Relaxed surfaces of CsNi2As2 (C2/m)

Miller indices refer to the conventional cell with roughly a = 5.3 Å, b = 6.3 Å, c = 7.1 Å, beta = 107.6°. A slab's termination, or an adsorbate's site, needn't be the most stable one. Unless it was free, the lattice is the bulk crystal's, which may come from another functional.

A (001) slab (8 As, 4 Cs and 8 Ni atoms), relaxed in r2SCAN:
20
Lattice="5.3536 0 0 0 6.3642 0 0 0 30.0096" pbc="T T F"
Cs 5.345 0 8.517
As 5.297 3.182 10.621
As 2.621 0 10.696
Ni 4.274 1.302 11.612
Ni 1.582 1.89 11.594
Ni 1.582 4.474 11.594
Ni 4.274 5.062 11.612
As 0.566 0 12.549
As 3.236 3.182 12.525
Cs 3.195 0 15.02
Cs 0.519 3.182 14.99
As 0.477 0 17.484
As 3.148 3.182 17.461
Ni 2.131 1.292 18.415
Ni 4.793 1.88 18.397
Ni 4.793 4.485 18.397
Ni 2.131 5.072 18.415
As 1.093 3.182 19.314
As 3.771 0 19.388
Cs 3.722 3.182 21.493

A (110) slab (8 As, 4 Cs and 8 Ni atoms), relaxed in r2SCAN:
20
Lattice="4.1582 0 0 -1.3894 7.0121 0 0 0 31.2115" pbc="T T F"
As 2.524 3.346 8.2
Ni 0.441 3.628 8.987
Cs 0.109 0.083 9.124
Ni 2.529 3.334 10.491
As 0.416 4.19 11.156
As 1.669 1.936 12.127
Ni -0.433 2.741 12.789
Cs 2.139 6.105 13.584
Ni 1.724 2.365 14.387
As -0.379 3.129 15.053
As 1.012 0.988 16.158
Ni 3.067 1.752 16.824
Cs 1.263 5.024 17.628
Ni 1.066 1.376 18.423
As 3.122 2.182 19.084
As -1.172 6.94 20.055
Ni 2.262 0.783 20.72
Cs 0.524 4.034 22.087
Ni 0.192 0.49 22.225
As 2.267 0.772 23.011

A (11-2) slab (10 As, 5 Cs and 10 Ni atoms), relaxed in r2SCAN:
25
Lattice="4.1582 0 0 1.345 9.4467 0 0 0 29.4091" pbc="T T F"
As 1.124 6.001 8.493
Cs 3.427 2.784 8.625
Ni 3.196 6.849 8.59
As 3.163 9.05 9.074
Ni 5.275 8.072 9.499
Ni 0.959 0.399 11.111
As 4.412 8.875 11.496
Cs 2.743 5.664 11.811
As 1.003 2.534 11.951
Ni 3.11 1.574 12.29
Ni 4.417 3.22 14.083
As 2.36 2.255 14.4
Cs 2.022 8.511 14.705
As 4.498 5.321 15.009
Ni 2.441 4.356 15.326
Ni 3.748 6.003 17.12
As 1.697 5.043 17.458
Cs 4.115 1.912 17.598
As 3.791 8.148 17.913
Ni 1.741 7.178 18.298
Ni 2.928 8.951 19.91
As 5.04 7.973 20.335
Ni 3.662 0.727 20.819
Cs 3.431 4.793 20.784
As 1.576 1.575 20.916

A (111) slab (20 As, 10 Cs and 20 Ni atoms), relaxed in r2SCAN:
50
Lattice="8.3165 0 0 -0.6774 8.9155 0 0 0 32.0397" pbc="T T F"
Cs 0.118 0.605 7.934
As 2.532 3.717 8.454
As 6.693 3.831 8.49
Ni 4.604 3.579 9.267
Ni 0.454 3.667 9.302
Ni 2.527 2.62 10.465
Ni 6.697 2.663 10.476
Cs 2.782 6.401 11.122
As 1.66 0.634 11.307
As 5.825 0.661 11.283
Cs 6.871 6.346 11.314
As 0.431 3.085 11.47
As 4.573 3.076 11.454
Ni 3.722 1.043 12.249
Ni 7.874 1.06 12.251
Ni 1.045 8.86 13.498
Ni 5.198 8.88 13.488
As 3.775 0.367 14.43
As 7.929 0.374 14.428
As 0.297 6.847 14.445
As 4.449 6.854 14.427
Cs 6.279 3.647 14.508
Cs 2.141 3.664 14.489
Ni 2.352 7.282 15.382
Ni 6.502 7.287 15.37
Ni 0.381 6.252 16.67
Ni 4.531 6.257 16.658
Cs 1.281 0.976 17.532
Cs 5.419 0.96 17.55
As 7.947 4.25 17.612
As 3.786 4.256 17.609
As 2.433 6.685 17.613
As 6.586 6.692 17.595
Ni 5.838 4.679 18.541
Ni 1.685 4.659 18.552
Ni 3.838 3.58 19.791
Ni 8.002 3.564 19.788
As 2.988 1.547 20.586
As 7.13 1.538 20.569
As 5.9 3.989 20.733
Cs 0.012 7.193 20.725
As 1.735 3.962 20.757
Cs 4.101 7.138 20.917
Ni 0.863 1.961 21.564
Ni 5.033 2.003 21.574
Ni 7.106 0.956 22.738
Ni 2.956 1.045 22.772
As 0.867 0.792 23.55
As 5.028 0.906 23.586
Cs 7.442 4.018 24.106

A (11-1) slab (16 As, 8 Cs and 16 Ni atoms), relaxed in r2SCAN:
40
Lattice="7.5267 0 0 -2.2728 7.9999 0 0 0 31.8045" pbc="T T F"
Cs 7.322 0.183 8.111
As 2.449 3.111 9.091
As 1.299 7.116 9.081
Ni 3.668 1.305 9.573
Ni 2.545 5.311 9.555
Ni 3.752 3.483 10.943
As 5.329 1.796 11.006
As 4.178 5.803 11.018
Ni 2.583 7.469 10.964
Cs -0.036 4.881 11.771
Cs 1.153 0.994 12.025
As 4.488 0.257 13.114
As 3.342 4.243 13.105
Ni 4.907 2.562 13.185
Ni 3.753 6.554 13.193
Ni 6.051 0.653 14.736
Ni 4.905 4.647 14.731
As 6.448 2.957 14.846
As 5.296 6.941 14.853
Cs 2.284 2.15 15.947
Cs 1.125 6.102 15.858
As 5.64 1.311 16.951
As 4.488 5.295 16.958
Ni 6.031 3.605 17.073
Ni 4.884 7.598 17.069
Ni -0.344 1.698 18.612
Ni -1.498 5.69 18.619
As 0.067 4.009 18.699
As -1.079 7.995 18.691
Cs 2.256 7.258 19.78
Cs 3.445 3.371 20.034
Ni 0.826 0.783 20.84
As 6.758 2.449 20.787
As 5.607 6.456 20.799
Ni -0.342 4.769 20.861
Ni 0.864 2.941 22.249
Ni -0.259 6.947 22.231
As 2.11 1.136 22.724
As 0.96 5.141 22.714
Cs 5.886 0.069 23.693

A (11-3) slab (24 As, 12 Cs and 24 Ni atoms), relaxed in r2SCAN:
60
Lattice="8.3165 0 0 0.633 12.6344 0 0 0 29.6386" pbc="T T F"
Cs 0.921 12.063 8.048
Ni 3.229 7.297 9.318
Ni 7.386 7.27 9.332
As 3.217 9.55 9.284
As 7.339 9.509 9.289
As 1.162 6.444 9.428
As 5.309 6.434 9.417
Ni 1.157 8.689 9.934
Ni 5.3 8.674 9.94
Cs 3.375 3.467 10.357
Cs 7.503 3.522 10.428
Ni 6.462 10.808 11.022
Ni 2.312 10.802 11.061
As 1.686 0.465 11.286
As 5.843 0.459 11.252
As 4.422 9.961 11.663
As 8.571 9.961 11.656
Ni 4.429 12.246 11.833
Ni 8.584 12.244 11.83
Cs 2.756 6.918 12.747
Cs 6.909 6.931 12.759
Ni 0.941 1.647 13.182
Ni 5.098 1.651 13.158
As 1.023 3.902 13.586
As 5.177 3.905 13.576
As 3.047 0.78 13.717
As 7.194 0.782 13.707
Ni 3.129 3.041 14.132
Ni 7.285 3.041 14.129
Cs 2.022 10.344 14.826
Cs 6.181 10.355 14.813
Ni 0.285 5.023 15.509
Ni 4.441 5.023 15.507
As 0.376 7.283 15.931
As 4.522 7.284 15.922
As 2.393 4.159 16.063
As 6.547 4.162 16.053
Ni 2.472 6.413 16.481
Ni 6.629 6.417 16.457
Cs 0.661 1.133 16.88
Cs 4.814 1.147 16.891
Ni 3.774 8.452 17.806
Ni 7.935 8.455 17.809
As 3.781 10.737 17.975
As 7.948 10.737 17.982
As 1.727 7.605 18.387
As 5.884 7.6 18.352
Ni 1.741 9.89 18.616
Ni 5.891 9.897 18.578
Cs 8.383 4.542 19.211
Cs 4.195 4.597 19.281
Ni 2.902 12.025 19.699
Ni 7.046 12.009 19.705
As 2.261 1.63 20.221
As 6.408 1.62 20.21
Ni 0.184 0.794 20.307
Ni 4.341 0.768 20.321
As 0.864 11.189 20.349
As 4.986 11.149 20.355
Cs 7.282 8.636 21.591

A (22-1) slab (12 As, 6 Cs and 12 Ni atoms), relaxed in r2SCAN with the first 15 atoms held:
30
Lattice="4.1582 0 0 0.6676 13.6527 0 0 0 29.0064" pbc="T T F"
Ni 1.757 3.64 12.271
As 3.751 9.526 12.28
Cs 3.446 0.238 12.458
As 3.809 4.602 12.637
Ni 1.645 10.489 12.645
As 0.982 2.819 14.325
Ni 3.814 10.586 14.316
Cs 1.345 7.184 14.503
Ni 3.034 3.781 14.69
As 1.708 11.548 14.682
Ni 1.045 3.879 16.361
As 3.039 9.765 16.37
Cs 2.734 0.476 16.548
As 3.097 4.841 16.726
Ni 0.933 10.727 16.735
As 4.56 9.739 8.053
Cs 4.543 13.632 8.4
Ni 2.475 10.229 8.728
Cs 2.045 6.856 10.038
As 1.754 2.724 10.139
Ni 4.569 10.359 10.267
As 2.456 11.378 10.651
Ni 3.829 3.36 10.751
Ni 3.02 10.998 18.245
As 0.184 3.081 18.39
Ni 2.222 4.112 18.725
As 0.934 11.496 18.891
Cs 0.382 7.677 19.189
Ni 4.315 4.384 20.217
As 2.229 4.857 20.881
